Relaxed structures from a DFT study of the aqueous cleavage of the Si-N bond of SiF3-N(SiH3)2 (a cluster model of silicon nitride) by water (helped by NH4⁺); 3 further explicit waters

They can include metastable forms and fragments. Learned potentials proposed many of the starting structures.

The reactants' complex (3 F, 18 H, 2 N, 4 O and 3 Si atoms, charge +1, singlet), relaxed in B3LYP-D4 in a continuum of water:
30
pbc="F F F"
F 0.652 -0.385 -2.943
Si 0.417 0.746 -1.854
F -0.958 0.424 -1.12
F 0.066 2.068 -2.685
N 1.738 1.024 -0.859
Si 3.125 -0.062 -0.687
Si 1.827 2.509 0.104
O 0.529 -1.875 -0.33
N -2.184 -2.272 -0.877
O -3.505 -0.574 0.93
O 0.378 -0.701 2.115
O -1.617 1.217 1.914
H 4.331 0.804 -0.714
H 3.16 -1.015 -1.814
H 3.096 -0.768 0.611
H 0.448 3.021 0.278
H 2.429 2.16 1.412
H 2.664 3.526 -0.572
H 1.067 -2.677 -0.265
H 0.512 -1.491 0.585
H -1.152 -2.19 -0.697
H -2.703 -1.635 -0.224
H -2.385 -2.004 -1.846
H -2.489 -3.24 -0.731
H -2.878 0.106 1.271
H -4.226 -0.069 0.524
H 1.212 -0.264 2.344
H -0.286 0.025 2.062
H -1.409 1.951 1.313
H -1.857 1.641 2.754

The products' complex (3 F, 18 H, 2 N, 4 O and 3 Si atoms, charge +1, singlet), relaxed in B3LYP-D4 in a continuum of water:
30
pbc="F F F"
F -3.73 0.502 -1.482
Si -2.612 -0.181 -0.5
F -3.645 -1.509 -0.247
F -1.589 1.161 -0.761
N 1.169 -1.116 -0.252
Si 2.316 -1.695 -1.547
Si 1.035 -2.027 1.324
O -2.602 0.203 1.126
N -0.513 1.816 2.089
O 1.644 1.567 0.253
O 0.525 2.204 -2.118
O -1.437 -1.162 -1.186
H 3.672 -1.57 -0.981
H 2.099 -0.815 -2.71
H 1.951 -3.099 -1.818
H 2.402 -2.109 1.872
H 0.129 -1.235 2.174
H 0.486 -3.352 0.985
H -3.105 -0.393 1.7
H 0.299 1.75 1.434
H -1.297 1.209 1.757
H 0.197 -1.076 -0.668
H -0.328 1.861 -1.779
H -0.832 2.789 2.138
H 2.542 1.887 0.427
H 1.404 -0.105 -0.034
H 0.354 3.131 -2.346
H 1.37 1.942 -0.624
H -1.688 -2.096 -1.249
H -0.22 1.517 3.025

An intermediate (3 F, 18 H, 2 N, 4 O and 3 Si atoms, charge +1, singlet), relaxed in B3LYP-D4 in a continuum of water:
30
pbc="F F F"
F -0.325 -1.733 -2.503
Si 0.574 -0.566 -1.781
F 1.269 -0.182 -3.293
F -0.23 -0.914 -0.298
N 2.121 -0.971 -1.092
Si 2.243 -1.308 0.618
Si 3.53 -1.007 -2.128
O -0.368 1.544 2.433
N -1.981 -0.803 1.86
O -0.109 0.978 -1.698
O -1.442 2.116 0.125
O -3.758 0.917 0.335
H 3.68 -1.495 0.941
H 1.533 -2.544 1.03
H 1.757 -0.181 1.452
H 3.368 -1.933 -3.275
H 4.668 -1.51 -1.317
H 3.914 0.332 -2.638
H -0.394 2.243 3.107
H 0.567 1.285 2.359
H -2.82 -0.359 1.443
H -2.243 -1.597 2.451
H -1.362 -1.104 1.089
H -1.473 -0.086 2.406
H -0.894 1.634 -0.612
H 0.116 1.571 -2.431
H -0.992 1.943 1.019
H -2.36 1.69 0.166
H -4.462 1.457 0.73
H -4.126 0.583 -0.5

An intermediate (3 F, 18 H, 2 N, 4 O and 3 Si atoms, charge +1, singlet), relaxed in B3LYP-D4 in a continuum of water:
30
pbc="F F F"
F 0.113 1.802 2.364
Si -0.259 1.149 0.914
F -1.853 1.621 1.073
F -0.053 2.103 -0.388
N 1.662 0.682 0.76
Si 2.789 2.018 1.226
Si 2.085 -0.895 1.547
O -0.594 -0.45 0.731
N -2.932 -0.462 -1.961
O 2.134 0.048 -1.983
O -3.195 -1.22 0.79
O -0.236 -1.388 -1.874
H 2.168 3.314 0.895
H 4.035 1.819 0.455
H 3.049 1.893 2.674
H 1.774 -1.998 0.623
H 1.372 -0.989 2.833
H 3.547 -0.847 1.794
H -0.275 -1.238 -0.903
H -1.543 -0.723 0.823
H -2.96 0.557 -2.075
H -3.205 -0.713 -0.988
H -1.959 -0.807 -2.118
H -3.577 -0.895 -2.632
H 2.056 0.805 -2.582
H 1.818 0.522 -0.267
H -3.776 -0.735 1.398
H -3.364 -2.159 0.969
H 1.306 -0.47 -2.11
H -0.126 -2.345 -1.986

An intermediate (3 F, 18 H, 2 N, 4 O and 3 Si atoms, charge +1, singlet), relaxed in B3LYP-D4 in a continuum of water:
30
pbc="F F F"
F -1.459 2.096 0.463
Si -1.86 0.636 -0.297
F -2.292 -0.902 -0.855
F -3.424 1.106 -0.374
N -0.785 0.923 -1.627
Si -0.547 -0.329 -2.827
Si 0.026 2.469 -1.756
O 0.132 0.985 2.963
N 2.178 0.211 1.065
O -0.806 -2.56 1.414
O 1.566 -2.411 0.107
O -1.363 -0.148 1.168
H -1.783 -0.649 -3.581
H -0.009 -1.58 -2.239
H 0.457 0.167 -3.8
H 1.035 2.666 -0.684
H -0.916 3.613 -1.748
H 0.749 2.494 -3.051
H 0.104 0.564 3.838
H 0.013 1.935 3.124
H 1.958 -0.745 0.709
H 3.129 0.222 1.451
H 2.127 0.885 0.293
H 1.5 0.489 1.802
H -1.422 -3.163 0.969
H 0.053 -2.638 0.925
H 2.251 -3.078 0.275
H 1.429 -2.42 -0.855
H -1.189 -1.188 1.245
H -0.852 0.35 1.884
